Relaxed structures from a DFT study of a regular O atom near the interface of amorphous HfO2 on amorphous InGaZn4O7

They can include metastable forms and reference structures, such as a clean host or a free molecule. Learned potentials proposed many of the starting structures, and made any amorphous part.

A reaction's end (Ga11HHf40In11O157Zn44, charge +1), relaxed in HSE06:
264
Lattice="11 0 0 0 11 0 0 0 26.5684" pbc="T T T"
O 4.426 8.678 0.046
O 2.971 6.53 0.604
O 10.984 7.162 0.575
In 1.418 2.626 0.786
O 6.861 8.96 0.775
O 9.704 9.511 0.937
O 1.825 10.025 1.02
Zn 0.052 10.886 0.957
Zn 7.387 7.063 1.067
Zn 2.827 8.434 1.31
Zn 5.974 1.804 1.4
O 1.331 4.556 1.419
O 6.11 5.602 1.353
Zn 3.328 0.227 1.453
O 5.231 10.964 1.547
In 7.98 10.518 1.577
O 10.847 1.631 1.991
Zn 4.379 6.167 2.008
Zn 10.149 7.924 2.2
O 7.816 1.415 2.341
O 2.621 1.825 2.336
Zn 5.618 9.05 2.276
O 5.436 3.199 2.619
O 8.867 4.126 2.678
Zn 6.883 4.417 2.71
Ga 9.289 2.373 2.778
O 8.412 7.219 2.775
O 4.123 8.01 2.829
Zn 1.46 5.191 3.178
O 7.01 9.885 3.517
In 3.718 3.173 3.639
O 3.437 5.461 3.594
H 3.96 9.453 3.646
Zn 1.003 1.785 3.652
O 0.083 6.471 3.688
O 10.244 9.146 3.944
In 9.013 5.678 4.132
O 3.917 10.342 4.091
Zn 5.758 0.151 4.341
O 1.734 3.488 4.346
Zn 8.171 8.64 4.424
O 9.964 1.859 4.496
O 7.068 4.831 4.647
O 2.131 8.307 4.642
Zn 10.079 10.928 4.723
Ga 3.47 6.91 4.805
Ga 0.34 7.906 4.814
O 4.947 1.961 4.973
O 1.253 0.286 5.088
Ga 2.597 9.975 5.316
Zn 6.291 3.293 5.446
O 8.26 7.161 5.662
O 5.007 7.347 5.695
Zn 1.011 4.615 5.851
O 10.016 4.919 5.858
Zn 9.517 3.026 6.092
Zn 6.483 6.097 6.087
O 8.838 10.379 6.094
O 2.361 6.018 6.223
O 5.95 10.787 6.352
O 0.062 7.904 6.623
Ga 1.152 1.323 6.655
O 7.714 2.373 6.707
Zn 4.649 1.275 6.759
Zn 5.286 8.913 6.83
Ga 7.614 0.462 6.931
O 0.457 2.976 6.903
O 5.303 4.438 6.865
O 3.229 9.424 6.961
In 9.42 6.533 7.327
O 2.825 1.045 7.363
Zn 10.112 9.552 7.37
Zn 3.679 5.254 7.516
Zn 1.93 7.644 7.641
O 0.05 0.287 7.699
O 7.578 5.512 7.963
In 6.544 3.642 8.411
O 6.222 8.3 8.429
O 5.196 2.001 8.495
Ga 2.646 10.441 8.535
O 7.633 0.226 8.737
Zn 0.613 3.875 8.708
O 10.67 5.571 8.716
O 9.309 8.379 8.741
O 3.429 6.857 8.775
O 2.576 4.134 8.92
O 1.4 9.11 8.899
Zn 3.302 2.352 9.224
Ga 0.227 0.916 9.435
Zn 5.723 0.521 9.62
In 6.731 6.472 9.608
Zn 4.537 8.284 9.693
O 4.168 10.23 9.658
O 2.032 0.808 9.811
O 10.662 2.586 9.805
In 7.643 9.343 9.843
O 5.332 4.921 10.03
In 10.827 8.937 10.273
Zn 8.265 1.347 10.431
O 7.351 3.118 10.383
In 3.285 5.54 10.44
O 10.07 10.903 10.377
Ga 10.282 5.918 10.455
O 8.438 6.095 10.854
O 6.224 8.023 10.931
O 0.497 7.15 11.046
O 6.905 0.02 11.105
O 4.055 2.125 11.055
Zn 5.562 3.373 11.365
O 8.959 8.889 11.5
In 3.347 0.026 11.571
Zn 8.448 4.248 11.608
O 3.74 7.331 11.573
O 10.472 4.559 11.698
Zn 10.768 2.622 11.769
O 1.589 9.927 11.973
Zn 2.017 8.057 12.086
O 2.422 4.72 12.161
O 9.089 1.611 12.308
Zn 9.453 10.637 12.271
Zn 2.758 2.716 12.429
Zn 8.286 7.385 12.508
Ga 5.176 8.016 12.593
O 4.766 9.818 12.625
O 1.036 1.889 12.988
Zn 6.433 10.822 12.973
Zn 0.589 5.482 13.06
O 5.158 4.012 13.193
O 6.54 7.027 13.41
O 3.745 0.992 13.475
O 8.204 4.107 13.534
O 1.467 7.159 13.702
Zn 1.064 10.892 13.72
O 6.575 1.634 13.835
Zn 3.501 4.993 13.811
O 9.574 6.67 13.836
Ga 8.302 2.285 13.89
O 10.224 9.982 13.911
Zn 6.516 5.097 13.952
Zn 10.768 8.117 14.303
O 7.211 9.597 14.306
O 2.95 3.181 14.45
O 10.959 4.294 14.619
O 4.529 8.152 14.624
Zn 4.097 10.29 14.597
Hf 4.832 2.238 14.712
O 2.228 9.753 14.905
Hf 1.115 2.691 15.015
O 9.355 1.552 15.205
Hf 9.287 5.263 15.299
Hf 2.598 7.728 15.377
Hf 8.791 10.301 15.43
O 3.074 5.765 15.523
Hf 6.554 7.854 15.512
O 0.983 0.851 15.618
O 7.279 5.9 15.591
O 4.793 0.69 16.031
O 5.086 3.791 16.066
O 0.664 7.922 16.105
O 8.504 8.332 16.125
O 8.198 3.766 16.209
O 7.583 0.46 16.579
O 10.293 9.968 16.694
O 1.831 3.301 16.832
Hf 1.351 10.256 16.873
O 5.42 6.586 17.005
O 5.882 9.117 16.982
O 9.813 5.999 17.075
O 2.948 8.744 17.147
Hf 8.766 2.093 17.223
Hf 3.374 4.632 17.2
Hf 6.615 4.733 17.36
Hf 10.18 7.973 17.491
Hf 5.87 0.074 17.673
O 1.958 0.671 18.107
O 10.266 3.494 18.055
Hf 4.51 7.938 18.165
O 10.162 1.019 18.319
O 7.27 2.875 18.324
O 3.012 6.248 18.398
Hf 0.918 2.276 18.526
O 4.918 4.289 18.518
O 0.508 9.252 18.637
O 7.715 5.848 18.736
O 8.827 8.656 18.931
O 7.481 0.278 19.043
O 4.733 9.895 18.969
O 5.118 1.505 19.219
O 2.342 3.814 19.199
Hf 9.604 5.109 19.16
O 0.216 6.671 19.203
Hf 9.332 10.616 19.595
O 5.637 7.418 19.827
Hf 4.209 3.246 20.099
Hf 1.828 5.674 20.095
Hf 7.687 7.641 20.241
Hf 7.22 2.014 20.309
O 8.665 3.637 20.385
Hf 1.131 8.872 20.445
O 0.641 2 20.527
Hf 4.405 10.997 20.576
O 2.7 7.553 20.735
O 2.443 10.357 20.703
O 10.948 4.654 20.758
O 8.979 1.142 20.86
O 8.995 6.379 20.927
O 10.87 10.369 21.046
O 5.919 3.437 21.113
O 3.381 1.698 21.195
O 3.537 4.937 21.242
O 8.369 9.522 21.289
O 6.191 0.546 21.457
Hf 10.022 2.752 21.565
Hf 4.729 7.382 21.678
Hf 1.625 0.813 21.921
O 4.808 9.433 21.852
O 10.986 7.938 22.03
O 6.774 7.935 22.126
O 1.401 5.868 22.35
Hf 10.221 5.896 22.454
Hf 6.718 9.995 22.624
O 7.86 2.556 22.696
O 5.746 5.899 22.682
O 1.693 3.063 22.878
Hf 9.992 9.885 22.902
O 10.842 1.141 22.995
Hf 6.532 4.082 22.978
Hf 2.87 4.545 23.141
O 1.416 9.727 23.064
O 10.307 3.944 23.22
O 8.294 5.495 23.433
O 3.625 7.419 23.374
Hf 1.587 7.679 23.426
O 4.609 3.487 23.622
O 8.329 10.896 23.562
O 2.514 0.849 23.817
O 8.9 8.283 23.796
Hf 7.154 7.089 24.091
O 5.722 0.651 24.297
O 6.157 8.941 24.445
Hf 0.454 2.513 24.505
O 0.007 6.761 24.503
Hf 7.758 1.527 24.612
O 2.49 5.713 24.788
Hf 4.072 1.909 24.869
Zn 9.099 4.198 24.918
O 10.737 9.778 24.888
O 7.14 3.597 24.975
Hf 1.808 10.42 25.106
O 9.505 2.165 25.16
O 5.65 6.17 25.276
O 2.144 8.403 25.255
Hf 3.947 7.183 25.429
O 2.364 2.99 25.478
Hf 9.873 8.12 25.667
O 10.973 4.171 25.752
O 3.683 0.131 25.923
O 8.252 6.947 25.896
O 0.8 1.002 26.024
Hf 5.635 10.223 25.983
O 7.301 0.445 26.332
Zn 5.873 4.436 26.281
Hf 1.112 5.724 26.34
O 5.053 2.659 26.435
